Relaxed structures: SrMgZn

In SrMgZn, every Mg atom was replaced by Li, Ca or Cd. Each began in the structure of SrMgZn, and the atoms and the lattice relaxed within its symmetry.

SrMgZn (P4/nmm), relaxed in r2SCAN (our DFT code):
{"group": "P4/nmm", "origin": 2, "cell": {"a": 4.57, "c": 8.061}, "sites": [["Mg", "2a", 0.25, 0.75, 0], ["Sr", "2c", 0.25, 0.25, 0.6567], ["Zn", "2c", 0.25, 0.25, 0.2179]]}

SrMgZn (P4/nmm), relaxed in AM05 (VASP):
{"group": "P4/nmm", "origin": 2, "cell": {"a": 4.53, "c": 8.057}, "sites": [["Mg", "2a", 0.25, 0.75, 0], ["Sr", "2c", 0.25, 0.25, 0.6557], ["Zn", "2c", 0.25, 0.25, 0.2202]]}

SrMgZn (P4/nmm), relaxed in HSE06 (our DFT code):
{"group": "P4/nmm", "origin": 2, "cell": {"a": 4.582, "c": 8.298}, "sites": [["Mg", "2a", 0.25, 0.75, 0], ["Sr", "2c", 0.25, 0.25, 0.6571], ["Zn", "2c", 0.25, 0.25, 0.2179]]}

SrLiZn (P4/nmm), relaxed in PBEsol (our DFT code):
{"group": "P4/nmm", "origin": 2, "cell": {"a": 4.46, "c": 7.98}, "sites": [["Li", "2a", 0.25, 0.75, 0], ["Sr", "2c", 0.25, 0.25, 0.6591], ["Zn", "2c", 0.25, 0.25, 0.2143]]}

SrLiZn (P4/nmm), relaxed in AM05 (VASP):
{"group": "P4/nmm", "origin": 2, "cell": {"a": 4.494, "c": 8.028}, "sites": [["Li", "2a", 0.25, 0.75, 0], ["Sr", "2c", 0.25, 0.25, 0.6587], ["Zn", "2c", 0.25, 0.25, 0.2148]]}

SrLiZn (P4/nmm), relaxed in HSE06 (our DFT code) (doubtful: it relaxed to a cell whose proportions differ from the given one's by over 8%):
{"group": "P4/nmm", "origin": 2, "cell": {"a": 4.777, "c": 7.427}, "sites": [["Li", "2a", 0.25, 0.75, 0], ["Sr", "2c", 0.25, 0.25, 0.6656], ["Zn", "2c", 0.25, 0.25, 0.1927]]}

SrCaZn (P4/nmm), relaxed in PBEsol (our DFT code):
{"group": "P4/nmm", "origin": 2, "cell": {"a": 4.874, "c": 8.394}, "sites": [["Ca", "2a", 0.25, 0.75, 0], ["Sr", "2c", 0.25, 0.25, 0.6339], ["Zn", "2c", 0.25, 0.25, 0.2371]]}

SrCaZn (P4/nmm), relaxed in AM05 (VASP):
{"group": "P4/nmm", "origin": 2, "cell": {"a": 4.899, "c": 8.471}, "sites": [["Ca", "2a", 0.25, 0.75, 0], ["Sr", "2c", 0.25, 0.25, 0.6345], ["Zn", "2c", 0.25, 0.25, 0.2371]]}

SrCaZn (P4/nmm), relaxed in HSE06 (our DFT code):
{"group": "P4/nmm", "origin": 2, "cell": {"a": 5.02, "c": 8.642}, "sites": [["Ca", "2a", 0.25, 0.75, 0], ["Sr", "2c", 0.25, 0.25, 0.6343], ["Zn", "2c", 0.25, 0.25, 0.2362]]}

SrCdZn (P4/nmm), relaxed in PBEsol (our DFT code):
{"group": "P4/nmm", "origin": 2, "cell": {"a": 4.524, "c": 7.698}, "sites": [["Cd", "2a", 0.25, 0.75, 0], ["Sr", "2c", 0.25, 0.25, 0.6645], ["Zn", "2c", 0.25, 0.25, 0.2164]]}

SrCdZn (P4/nmm), relaxed in AM05 (VASP):
{"group": "P4/nmm", "origin": 2, "cell": {"a": 4.537, "c": 7.743}, "sites": [["Cd", "2a", 0.25, 0.75, 0], ["Sr", "2c", 0.25, 0.25, 0.6644], ["Zn", "2c", 0.25, 0.25, 0.2166]]}

SrCdZn (P4/nmm), relaxed in HSE06 (our DFT code):
{"group": "P4/nmm", "origin": 2, "cell": {"a": 4.659, "c": 7.823}, "sites": [["Cd", "2a", 0.25, 0.75, 0], ["Sr", "2c", 0.25, 0.25, 0.665], ["Zn", "2c", 0.25, 0.25, 0.2148]]}

SrLiZn (P4/nmm), held on the lattice of SrMgZn, relaxed in r2SCAN (our DFT code):
{"group": "P4/nmm", "origin": 2, "cell": {"a": 4.571, "c": 8.058}, "sites": [["Li", "2a", 0.25, 0.75, 0], ["Sr", "2c", 0.25, 0.25, 0.6611], ["Zn", "2c", 0.25, 0.25, 0.2142]]}

SrLiZn (P4/nmm), held on the lattice of SrMgZn, relaxed in PBEsol (our DFT code):
{"group": "P4/nmm", "origin": 2, "cell": {"a": 4.514, "c": 8.011}, "sites": [["Li", "2a", 0.25, 0.75, 0], ["Sr", "2c", 0.25, 0.25, 0.6595], ["Zn", "2c", 0.25, 0.25, 0.2148]]}

SrLiZn (P4/nmm), held on the lattice of SrMgZn, relaxed in AM05 (VASP):
{"group": "P4/nmm", "origin": 2, "cell": {"a": 4.529, "c": 8.061}, "sites": [["Li", "2a", 0.25, 0.75, 0], ["Sr", "2c", 0.25, 0.25, 0.6589], ["Zn", "2c", 0.25, 0.25, 0.2152]]}

SrLiZn (P4/nmm), held on the lattice of SrMgZn, relaxed in HSE06 (our DFT code):
{"group": "P4/nmm", "origin": 2, "cell": {"a": 4.582, "c": 8.299}, "sites": [["Li", "2a", 0.25, 0.75, 0], ["Sr", "2c", 0.25, 0.25, 0.6605], ["Zn", "2c", 0.25, 0.25, 0.2143]]}
